Relaxed structures from a DFT study of Cd on Si's site in Si (Fd-3m)

They can include metastable forms and reference structures, such as a clean host or a free molecule. Learned potentials proposed many of the starting structures, and made any amorphous part.

A periodic cell (CdSi255, charge +1, net moment 1 μB), relaxed in HSE06:
256
Lattice="-10.8781 10.8781 10.8781 10.8781 -10.8781 10.8781 10.8781 10.8781 -10.8781" pbc="T T T"
Si 9.518 9.519 -9.517
Si 10.882 8.163 -8.16
Si 8.158 10.878 -8.158
Si 9.526 6.807 -6.797
Si 6.798 9.52 -6.799
Si 6.799 14.954 -6.799
Si 5.438 5.444 -5.438
Si 16.314 5.439 -5.439
Si 8.158 8.159 -5.441
Si 13.596 8.158 -5.441
Si 8.158 13.595 -5.439
Si 5.441 16.312 -5.436
Si 4.084 4.103 -4.055
Si 9.521 4.081 -4.077
Si 6.8 6.803 -4.077
Si 12.237 6.798 -4.082
Si 4.078 9.52 -4.079
Si 9.517 9.519 -4.082
Si 6.79 12.239 -4.087
Si 4.078 14.954 -4.078
Si 5.438 2.72 -2.715
Si 16.314 2.719 -2.719
Si 8.157 5.438 -2.72
Si 13.591 5.424 -2.735
Si 2.714 5.454 -2.704
Si 5.436 8.159 -2.719
Si 10.874 8.156 -2.724
Si 2.719 10.878 -2.719
Si 8.144 10.873 -2.733
Si 5.438 13.595 -2.719
Si 2.724 16.303 -2.705
Si 4.08 1.361 -1.354
Si 9.526 1.361 -1.351
Si 14.956 1.358 -1.359
Si 1.359 4.08 -1.357
Si 6.8 4.081 -1.356
Si 12.237 4.076 -1.361
Si 17.678 4.076 -1.361
Si 4.08 6.807 -1.351
Si 9.518 6.799 -1.359
Si 14.964 6.774 -1.385
Si 1.361 9.519 -1.36
Si 6.795 9.519 -1.36
Si 4.077 12.237 -1.359
Si 9.494 12.244 -1.382
Si 1.358 14.95 -1.351
Si 6.795 14.959 -1.361
Si 1.358 20.395 -1.354
Si -0.001 0.001 0.002
Si 5.439 0 0.002
Si 10.882 -0.002 0.004
Si 16.312 0.002 0.005
Si 2.718 2.721 0.002
Si 8.157 2.717 0.001
Si 13.596 2.717 -0.001
Si 0 5.439 0.003
Si 5.436 5.439 0.001
Si 10.874 5.434 -0.003
Si 16.316 5.434 0.001
Si 13.582 8.126 -0.032
Si 2.717 8.163 0.005
Si 8.153 8.156 -0.003
Si 0.002 10.879 -0.001
Si 5.436 10.878 0
Si 10.847 10.865 -0.029
Si 2.721 13.593 0.005
Si 8.153 13.598 0.001
Si 0.002 16.318 0.001
Si 4.077 -1.358 1.36
Si 9.518 -1.359 1.361
Si 14.955 -1.36 1.362
Si 1.361 1.358 1.36
Si 6.798 1.359 1.361
Si 12.239 1.36 1.362
Si 17.676 1.358 1.361
Si -1.352 4.071 1.358
Si 4.078 4.079 1.361
Si 9.516 4.076 1.361
Si 14.958 4.073 1.359
Si 1.36 6.799 1.361
Si 6.795 6.798 1.361
Si 12.238 6.786 1.363
Si -1.354 9.517 1.359
Si 4.079 9.52 1.362
Si 9.505 9.519 1.362
Si 1.359 12.236 1.362
Si 6.793 12.239 1.359
Si -1.357 14.959 1.361
Si 4.078 14.957 1.361
Si 1.36 17.677 1.361
Si 5.434 -2.715 2.721
Si 10.876 -2.717 2.72
Si 16.317 -2.717 2.719
Si 2.719 0 2.72
Si 8.158 0 2.72
Si 13.597 0 2.72
Si 0.004 2.715 2.722
Si 5.434 2.715 2.718
Si 10.876 2.717 2.719
Si 16.318 2.717 2.72
Si -2.705 5.424 2.725
Si 2.719 5.439 2.72
Si 8.144 5.425 2.715
Si 13.597 5.428 2.72
Si 10.847 8.129 2.708
Si 0.002 8.157 2.72
Si 5.436 8.158 2.72
Si -2.71 10.878 2.72
Si 2.719 10.878 2.72
Si 8.148 10.878 2.72
Si 0.002 13.599 2.719
Si 5.436 13.599 2.721
Si -2.706 16.332 2.715
Si 2.719 16.317 2.72
Si 4.078 -4.079 4.078
Si 9.517 -4.076 4.079
Si 14.958 -4.074 4.081
Si 1.361 -1.358 4.08
Si 6.798 -1.359 4.078
Si 12.239 -1.36 4.078
Si -1.36 1.359 4.078
Si 4.077 1.358 4.08
Si 9.518 1.359 4.079
Si 14.955 1.36 4.078
Si 1.36 4.079 4.078
Si 6.79 4.071 4.081
Si 12.236 4.074 4.081
Si -1.357 6.798 4.08
Si 4.077 6.799 4.079
Si 9.494 6.776 4.086
Si 14.954 6.786 4.079
Si -4.067 9.52 4.079
Si 1.359 9.52 4.078
Si 6.793 9.517 4.081
Si -1.355 12.24 4.081
Si 4.079 12.236 4.078
Si 9.507 12.236 4.078
Si -4.057 14.981 4.086
Si 1.36 14.958 4.079
Si 6.795 14.958 4.079
Si 12.111 9.393 4.206
Si 10.875 -5.435 5.442
Si 8.158 -2.717 5.439
Si 13.596 -2.717 5.44
Si -0.002 -0.001 5.437
Si 5.44 0.001 5.437
Si 10.882 0.002 5.435
Si 16.312 -0.002 5.435
Si 2.719 2.721 5.437
Si 8.158 2.719 5.437
Si 13.598 2.717 5.44
Si 0.002 5.439 5.439
Si 5.438 5.44 5.437
Si 10.878 5.435 5.439
Si -2.715 8.155 5.443
Si 2.721 8.163 5.435
Si 8.153 8.159 5.44
Si 0.001 10.878 5.44
Si 5.436 10.879 5.44
Si -2.716 13.598 5.439
Si 2.717 13.593 5.435
Si 8.153 13.6 5.442
Si 0 16.317 5.437
Si 13.609 8.129 5.469
Si -5.41 10.865 5.47
Si 10.846 10.889 5.471
Si 9.518 -6.799 6.799
Si 6.8 -4.081 6.796
Si 12.238 -4.076 6.8
Si 4.08 -1.361 6.793
Si 9.527 -1.361 6.79
Si 1.358 1.361 6.794
Si 6.799 1.36 6.796
Si 12.238 1.359 6.799
Si -1.362 4.081 6.796
Si 4.078 4.081 6.796
Si 9.516 4.076 6.801
Si -4.08 6.799 6.799
Si 1.357 6.807 6.791
Si 6.795 6.797 6.801
Si 12.231 6.776 6.823
Si -6.801 9.519 6.812
Si -1.357 9.519 6.8
Si 4.077 9.519 6.799
Si 9.493 9.513 6.824
Si -4.057 12.244 6.823
Si 1.36 12.237 6.799
Si 6.795 12.238 6.8
Si 4.08 14.949 6.791
Si 2.719 0 8.149
Si 8.174 0.006 8.143
Si 2.724 5.453 8.145
Si 10.875 -8.156 8.163
Si 8.157 -5.438 8.16
Si 5.438 -2.719 8.154
Si 10.878 -2.717 8.159
Si -0.001 2.719 8.155
Si 5.442 2.723 8.154
Si 10.88 2.719 8.158
Si -2.719 5.438 8.16
Si 8.159 5.44 8.158
Si -5.437 8.156 8.164
Si 0.001 8.159 8.159
Si 5.438 8.161 8.159
Si 10.877 8.159 8.164
Si -8.159 10.878 8.169
Si -2.706 10.873 8.173
Si 2.719 10.878 8.159
Si 8.143 10.883 8.174
Si 0 13.595 8.158
Si 9.517 -9.519 9.522
Si 9.521 -4.081 9.517
Si 1.36 -1.358 9.506
Si 6.824 -1.366 9.493
Si 4.077 1.359 9.506
Si 9.521 1.36 9.518
Si 1.353 4.103 9.496
Si 6.798 4.079 9.519
Si -6.8 6.798 9.522
Si -1.362 6.802 9.517
Si 4.078 6.802 9.518
Si 9.516 6.797 9.522
Si -4.079 9.519 9.522
Si 1.36 9.52 9.519
Si 6.79 9.517 9.527
Si 5.472 0.016 10.845
Si 2.732 2.75 10.849
Si 8.158 -8.159 10.881
Si 8.163 -2.719 10.879
Si 8.163 2.723 10.875
Si -5.44 5.439 10.881
Si -0.001 5.444 10.879
Si 5.442 5.444 10.875
Si -8.159 8.158 10.881
Si -2.72 8.159 10.881
Si 2.719 8.161 10.878
Si 8.158 8.161 10.879
Si 4.224 -1.503 12.093
Si 1.232 1.486 12.112
Si 6.824 -4.105 12.231
Si 6.811 1.359 12.24
Si -1.385 4.103 12.233
Si 4.077 4.092 12.239
Si -4.088 6.807 12.237
Si 1.358 6.804 12.237
Si 6.799 6.802 12.239
Si 5.471 -2.752 13.613
Cd 2.719 0 13.598
Si -0.031 2.75 13.609
Si 5.468 2.75 13.585
Si 2.719 5.449 13.598
Si -2.735 5.454 13.603
Si 1.361 4.091 14.956
Si 4.205 1.486 15.084
Si 2.708 2.75 16.348
Si 1.361 1.358 17.688

A periodic cell (CdSi255), relaxed in r2SCAN:
256
Lattice="-10.8885 10.8885 10.8885 10.8885 -10.8885 10.8885 10.8885 10.8885 -10.8885" pbc="T T T"
Si 9.513 6.832 -6.816
Si 9.514 12.222 -6.795
Si 10.898 5.484 -5.455
Si 8.146 8.171 -5.436
Si 8.152 13.602 -5.443
Si 10.75 10.892 -5.307
Si 9.536 4.109 -4.092
Si 14.969 4.1 -4.085
Si 6.792 6.805 -4.077
Si 12.259 6.831 -4.069
Si 4.076 9.528 -4.076
Si 6.793 12.245 -4.074
Si 9.443 9.521 -3.999
Si 10.891 2.738 -2.73
Si 16.328 2.73 -2.725
Si 8.165 5.45 -2.721
Si 13.611 5.451 -2.708
Si 5.432 8.165 -2.712
Si 10.88 8.171 -2.703
Si 2.717 10.891 -2.714
Si 8.104 10.889 -2.661
Si 5.435 13.613 -2.717
Si 14.964 1.367 -1.367
Si 6.805 4.083 -1.362
Si 12.248 4.086 -1.354
Si 4.075 6.799 -1.354
Si 1.36 9.527 -1.353
Si 4.074 12.256 -1.35
Si 6.803 14.971 -1.359
Si 9.521 6.805 -1.349
Si 6.762 9.524 -1.318
Si 9.518 12.246 -1.349
Si 2.722 2.715 -0.014
Si 8.173 2.724 -0.004
Si 13.608 2.722 0.002
Si 19.053 2.716 0
Si 0.002 5.429 0.008
Si 5.44 5.436 0.004
Si 10.887 5.445 0.007
Si 2.717 8.162 0.008
Si 8.155 8.165 0.011
Si 0.003 10.892 0.008
Si 5.415 10.893 0.028
Si 10.883 10.887 0.01
Si 2.717 13.626 0.008
Si 8.16 13.613 0.008
Si 1.371 1.335 1.348
Si 1.348 17.721 1.35
Si 6.816 1.357 1.353
Si 12.247 1.36 1.361
Si 17.681 1.361 1.356
Si -1.353 4.057 1.371
Si 4.08 4.066 1.363
Si 9.528 4.082 1.364
Si 14.968 4.084 1.363
Si 1.36 6.795 1.366
Si 6.798 6.799 1.368
Si 12.248 6.807 1.366
Si -1.345 9.529 1.379
Si 4.065 9.526 1.379
Si 9.519 9.528 1.368
Si 1.359 12.26 1.366
Si 6.794 12.256 1.369
Si -1.36 14.989 1.363
Si 4.072 14.998 1.371
Si 2.856 0.006 2.587
Si -0.139 19.051 2.588
Si 5.461 -2.717 2.715
Si 10.889 -2.721 2.72
Si 8.174 -0.001 2.718
Si 13.608 -0.001 2.721
Si 19.035 -0.005 2.714
Si 0.01 2.682 2.733
Si 5.457 2.715 2.721
Si 10.889 2.721 2.723
Si 16.325 2.721 2.722
Si -2.715 5.429 2.726
Si 2.72 5.428 2.724
Si 8.167 5.444 2.724
Si 13.609 5.445 2.724
Si 0.007 8.16 2.731
Si 5.436 8.162 2.727
Si 10.885 8.168 2.724
Si -2.716 10.893 2.727
Si 2.713 10.895 2.73
Si 8.157 10.891 2.726
Si 0 13.626 2.724
Si 5.435 13.626 2.726
Si 2.71 16.373 2.734
Si 4.094 -4.056 4.095
Si 9.531 -4.082 4.084
Si 14.966 -4.082 4.084
Cd 1.361 -1.36 4.083
Si 6.818 -1.361 4.084
Si 12.248 -1.361 4.083
Si 17.679 -1.361 4.084
Si 4.095 1.335 4.072
Si 9.53 1.359 4.084
Si 14.966 1.359 4.084
Si 1.36 4.062 4.084
Si 6.811 4.08 4.083
Si 12.248 4.083 4.084
Si 17.686 4.079 4.084
Si -1.358 6.795 4.084
Si 4.077 6.795 4.083
Si 9.526 6.806 4.085
Si -4.077 9.527 4.084
Si 1.36 9.527 4.084
Si 6.797 9.527 4.084
Si 9.525 12.249 4.083
Si -1.357 12.26 4.083
Si 4.077 12.26 4.084
Si 1.36 14.992 4.084
Si 5.457 -5.436 5.446
Si 10.889 -5.444 5.444
Si 16.325 -5.443 5.445
Si 8.175 -2.721 5.449
Si 13.608 -2.721 5.447
Si 10.889 -0.001 5.447
Si 16.322 -0.001 5.449
Si 2.71 2.682 5.433
Si 8.171 2.721 5.445
Si 13.607 2.721 5.444
Si 0 5.429 5.443
Si 5.435 5.429 5.441
Si 10.888 5.445 5.443
Si 16.33 5.443 5.444
Si -2.716 8.162 5.44
Si 2.713 8.16 5.437
Si 8.157 8.163 5.441
Si -5.438 10.891 5.441
Si 0.007 10.895 5.437
Si 5.436 10.893 5.44
Si 10.885 10.887 5.443
Si -2.715 13.626 5.441
Si 2.72 13.626 5.443
Si 5.461 -0.005 5.452
Si 2.856 -2.726 5.582
Si 9.528 -6.805 6.803
Si 6.816 -4.08 6.814
Si 12.247 -4.082 6.806
Si 9.532 -1.362 6.813
Si 1.35 1.334 6.817
Si 6.816 1.361 6.811
Si 12.249 1.36 6.807
Si -1.36 4.066 6.804
Si 4.073 4.057 6.796
Si 9.529 4.083 6.804
Si 14.968 4.083 6.803
Si -4.078 6.799 6.799
Si 1.359 6.795 6.801
Si 6.794 6.798 6.798
Si 12.248 6.807 6.801
Si -6.799 9.528 6.8
Si -1.345 9.526 6.788
Si 4.065 9.529 6.788
Si 9.519 9.527 6.8
Si -4.074 12.256 6.798
Si 1.36 12.26 6.801
Si 6.798 12.255 6.799
Si 4.165 -1.356 6.889
Si 5.415 8.162 8.139
Si -2.695 10.893 8.139
Si 8.173 -5.447 8.172
Si 13.609 -5.445 8.165
Si 5.504 -2.723 8.228
Si 10.891 -2.725 8.175
Si 2.729 -0.005 8.185
Si 8.176 0.001 8.177
Si -0.002 2.714 8.18
Si 5.443 2.716 8.167
Si 10.888 2.723 8.165
Si -2.72 5.436 8.164
Si 2.718 5.429 8.159
Si 8.16 5.442 8.159
Si 13.61 5.446 8.161
Si -5.436 8.165 8.156
Si 0.003 8.162 8.16
Si 10.883 8.167 8.158
Si 2.717 10.893 8.159
Si 8.155 10.89 8.156
Si -5.441 13.613 8.159
Si 6.805 -6.805 9.529
Si 12.248 -6.808 9.521
Si 4.091 -4.08 9.539
Si 9.534 -4.09 9.538
Si 1.36 -1.361 9.542
Si 4.087 1.361 9.539
Si 9.533 1.367 9.534
Si 1.36 4.079 9.534
Si 6.803 4.083 9.527
Si 12.248 4.086 9.521
Si -6.802 6.805 9.517
Si -1.356 6.799 9.521
Si 4.074 6.798 9.518
Si 9.518 6.809 9.516
Si -4.042 9.524 9.485
Si 1.36 9.527 9.521
Si 6.762 9.531 9.485
Si -6.798 12.246 9.516
Si 9.521 12.249 9.516
Si -1.354 12.256 9.517
Si 6.847 -1.358 9.57
Si 8.104 8.165 10.828
Si -5.385 10.889 10.828
Si 5.448 -5.447 10.897
Si 2.725 -2.721 10.898
Si 8.193 -2.727 10.917
Si 5.453 0.002 10.9
Si 2.721 2.721 10.895
Si 8.168 2.73 10.892
Si 0 5.443 10.89
Si 5.435 5.442 10.884
Si -5.445 5.45 10.889
Si 10.886 5.452 10.876
Si -8.16 8.172 10.871
Si -2.713 8.165 10.879
Si 2.718 8.163 10.881
Si 0.002 10.891 10.881
Si 5.432 10.89 10.879
Si 10.88 10.884 10.87
Si -4.073 6.805 12.245
Si 1.361 6.806 12.249
Si 6.793 6.809 12.241
Si -6.724 9.523 12.167
Si -1.356 9.528 12.243
Si 4.076 9.527 12.243
Si 9.443 9.532 12.166
Si 6.814 -4.09 12.258
Si 4.089 -1.362 12.256
Si 1.36 1.359 12.254
Si 6.811 1.367 12.257
Si -1.36 4.083 12.252
Si 4.08 4.084 12.252
Si 5.451 -2.725 13.614
Si 2.723 -0.001 13.613
Si -0.001 2.721 13.613
Si 5.441 2.722 13.612
Si -2.717 5.446 13.611
Si 2.719 5.445 13.612
Si 8.151 5.451 13.61
Si 5.434 8.167 13.607
Si 4.083 -4.083 14.971
Si 1.36 -1.361 14.972
Si 4.083 1.36 14.973
Si -4.078 4.086 14.972
Si 1.36 4.083 14.972
Si 6.797 4.086 14.972
Si 2.723 -2.721 16.332
Si -2.722 2.723 16.332
Si 2.72 2.721 16.331
Si 1.36 1.359 17.69
Si 4.08 4.082 17.692
Si 2.725 -0.001 19.046
Si -0.001 2.721 19.049
Si 1.36 -1.361 20.403

A periodic cell (CdSi255), relaxed in HSE06:
256
Lattice="-10.8781 10.8781 10.8781 10.8781 -10.8781 10.8781 10.8781 10.8781 -10.8781" pbc="T T T"
Si 9.505 6.829 -6.809
Si 9.505 12.208 -6.788
Si 10.89 5.482 -5.451
Si 8.136 8.163 -5.431
Si 8.146 13.588 -5.438
Si 10.731 10.876 -5.292
Si 9.528 4.108 -4.089
Si 14.955 4.098 -4.081
Si 6.785 6.798 -4.074
Si 12.248 6.829 -4.066
Si 4.072 9.519 -4.071
Si 6.786 12.234 -4.07
Si 9.426 9.506 -3.987
Si 10.881 2.737 -2.728
Si 16.313 2.728 -2.723
Si 8.157 5.445 -2.719
Si 13.599 5.449 -2.706
Si 5.427 8.157 -2.709
Si 10.87 8.163 -2.698
Si 2.716 10.882 -2.711
Si 8.094 10.88 -2.655
Si 5.431 13.6 -2.715
Si 14.95 1.366 -1.366
Si 6.8 4.079 -1.361
Si 12.238 4.084 -1.353
Si 4.072 6.793 -1.353
Si 1.359 9.519 -1.352
Si 9.512 6.798 -1.346
Si 6.754 9.514 -1.315
Si 4.071 12.246 -1.349
Si 9.509 12.234 -1.347
Si 2.72 2.71 -0.013
Si 8.166 2.722 -0.005
Si 13.596 2.721 0.001
Si 19.035 2.713 -0.001
Si 0.003 5.422 0.009
Si 5.435 5.431 0.003
Si 10.877 5.44 0.007
Si 2.715 8.154 0.008
Si 8.148 8.157 0.012
Si 0.004 10.883 0.008
Si 5.409 10.884 0.029
Si 10.873 10.877 0.01
Si 2.716 13.615 0.009
Si 8.153 13.6 0.008
Si 1.37 1.33 1.347
Si 1.349 17.708 1.348
Si 6.811 1.356 1.351
Si 12.237 1.359 1.358
Si 17.663 1.361 1.354
Si -1.35 4.051 1.37
Si 4.077 4.061 1.361
Si 9.52 4.079 1.363
Si 14.954 4.08 1.362
Si 1.36 6.788 1.365
Si 6.792 6.793 1.367
Si 12.237 6.801 1.365
Si -1.342 9.52 1.378
Si 4.061 9.517 1.378
Si 9.51 9.519 1.367
Si 1.359 12.25 1.365
Si 6.787 12.246 1.368
Si -1.359 14.976 1.362
Si 4.069 14.986 1.37
Si 2.865 -0.002 2.573
Si -0.148 19.039 2.574
Si 10.88 -2.718 2.717
Si 8.168 -0.001 2.715
Si 13.595 -0.001 2.717
Si 19.015 -0.004 2.712
Si 0.012 2.676 2.731
Si 5.452 2.71 2.718
Si 10.88 2.719 2.72
Si 16.31 2.719 2.719
Si -2.712 5.422 2.723
Si 2.718 5.422 2.721
Si 8.159 5.438 2.721
Si 13.597 5.44 2.722
Si 0.008 8.152 2.728
Si 5.431 8.154 2.724
Si 10.875 8.16 2.722
Si -2.712 10.883 2.724
Si 2.711 10.885 2.728
Si 8.15 10.882 2.723
Si 0.001 13.615 2.721
Si 5.43 13.615 2.723
Si 2.707 16.361 2.732
Si 9.523 -4.077 4.079
Si 14.952 -4.077 4.08
Si 4.091 -4.049 4.09
Cd 1.36 -1.36 4.079
Si 6.814 -1.36 4.079
Si 12.237 -1.36 4.079
Si 17.661 -1.36 4.079
Si 4.092 1.33 4.069
Si 9.523 1.358 4.08
Si 14.952 1.358 4.079
Si 1.359 4.057 4.079
Si 6.805 4.075 4.079
Si 12.237 4.079 4.08
Si 17.671 4.075 4.08
Si -1.355 6.788 4.08
Si 4.074 6.788 4.079
Si 9.516 6.8 4.08
Si -4.072 9.518 4.079
Si 1.359 9.519 4.079
Si 6.79 9.519 4.079
Si -1.355 12.249 4.079
Si 4.074 12.25 4.08
Si 9.516 12.238 4.079
Si 1.359 14.98 4.079
Si 5.451 -5.429 5.441
Si 10.88 -5.438 5.439
Si 16.31 -5.438 5.44
Si 8.168 -2.718 5.444
Si 13.595 -2.718 5.442
Si 5.46 -0.004 5.447
Si 10.88 -0.001 5.442
Si 16.306 -0.001 5.444
Si 2.707 2.676 5.427
Si 8.165 2.719 5.44
Si 13.595 2.719 5.439
Si 0.001 5.422 5.438
Si 5.43 5.422 5.436
Si 10.878 5.44 5.437
Si 16.316 5.438 5.438
Si -2.712 8.154 5.435
Si 2.711 8.152 5.431
Si 8.15 8.155 5.436
Si -5.431 10.882 5.436
Si 0.008 10.885 5.431
Si 5.431 10.883 5.435
Si 10.875 10.877 5.437
Si -2.712 13.615 5.436
Si 2.718 13.615 5.438
Si 2.865 -2.717 5.586
Si 9.52 -6.798 6.796
Si 6.811 -4.075 6.808
Si 12.237 -4.079 6.8
Si 9.525 -1.36 6.807
Si 1.349 1.329 6.811
Si 6.811 1.361 6.804
Si 12.238 1.36 6.801
Si -1.358 4.061 6.797
Si 4.069 4.051 6.789
Si 9.521 4.08 6.797
Si 14.955 4.079 6.796
Si -4.073 6.792 6.792
Si 1.359 6.788 6.794
Si 6.787 6.791 6.791
Si 12.238 6.801 6.794
Si -6.791 9.519 6.792
Si -1.342 9.517 6.781
Si 4.061 9.52 6.781
Si 9.51 9.518 6.792
Si -4.069 12.246 6.791
Si 1.36 12.249 6.794
Si 6.791 12.245 6.792
Si 4.171 -1.348 6.891
Si -5.429 8.157 8.147
Si 5.409 8.153 8.129
Si 10.873 8.16 8.149
Si -2.691 10.884 8.129
Si 8.148 10.88 8.147
Si 8.166 -5.441 8.163
Si 13.596 -5.44 8.157
Si 5.503 -2.721 8.223
Si 10.881 -2.723 8.167
Si 2.727 -0.004 8.18
Si 8.17 0.002 8.169
Si -0.002 2.71 8.171
Si 5.439 2.713 8.16
Si 10.879 2.721 8.158
Si -2.717 5.43 8.155
Si 2.715 5.422 8.15
Si 8.153 5.437 8.151
Si 13.598 5.44 8.152
Si 0.004 8.154 8.151
Si 2.715 10.883 8.151
Si -5.435 13.6 8.151
Si 6.8 -6.798 9.52
Si 12.238 -6.803 9.512
Si 4.088 -4.075 9.531
Si 9.526 -4.087 9.53
Si 1.359 -1.36 9.534
Si 4.084 1.361 9.532
Si 9.525 1.366 9.525
Si -4.081 4.079 9.52
Si 1.359 4.075 9.524
Si 6.797 4.08 9.517
Si 12.237 4.084 9.513
Si -6.794 6.798 9.506
Si -1.353 6.792 9.512
Si 4.071 6.791 9.507
Si 9.509 6.803 9.506
Si -4.035 9.514 9.474
Si 1.359 9.518 9.511
Si 6.754 9.523 9.474
Si -6.79 12.234 9.506
Si -1.352 12.246 9.507
Si 9.512 12.239 9.505
Si 6.843 -1.355 9.563
Si 8.094 8.157 10.814
Si -5.375 10.88 10.814
Si 5.443 -5.441 10.886
Si 2.724 -2.719 10.889
Si 8.187 -2.725 10.908
Si 5.449 0.002 10.89
Si 2.719 2.719 10.885
Si 8.161 2.728 10.882
Si -5.439 5.446 10.878
Si 0.001 5.438 10.879
Si 5.43 5.437 10.874
Si 10.876 5.449 10.866
Si -8.151 8.163 10.857
Si -2.709 8.157 10.868
Si 2.716 8.155 10.87
Si 0.003 10.882 10.87
Si 5.427 10.88 10.868
Si 10.87 10.874 10.857
Si -6.707 9.507 12.146
Si 9.426 9.531 12.146
Si 6.809 -4.087 12.246
Si 4.087 -1.36 12.245
Si 1.36 1.358 12.243
Si 6.805 1.366 12.245
Si -1.358 4.079 12.24
Si 4.077 4.08 12.241
Si -4.067 6.798 12.233
Si 1.36 6.799 12.236
Si 6.786 6.803 12.229
Si -1.353 9.519 12.23
Si 4.072 9.518 12.23
Si 5.447 -2.723 13.601
Si 2.722 -0.001 13.6
Si 0 2.719 13.6
Si 5.437 2.721 13.599
Si -2.713 5.44 13.597
Si 2.717 5.44 13.598
Si 8.145 5.449 13.597
Si -5.418 8.163 13.59
Si 5.428 8.16 13.593
Si 4.08 -4.079 14.957
Si 1.359 -1.36 14.958
Si 4.08 1.359 14.958
Si -4.074 4.084 14.958
Si 1.359 4.079 14.958
Si 6.792 4.084 14.957
Si 2.722 -2.718 16.315
Si -2.719 2.721 16.316
Si 2.718 2.719 16.315
Si 1.359 1.358 17.672
Si 4.076 4.079 17.675
Si 2.724 -0.001 19.027
Si -0.001 2.719 19.03
Si 1.359 -1.36 20.381
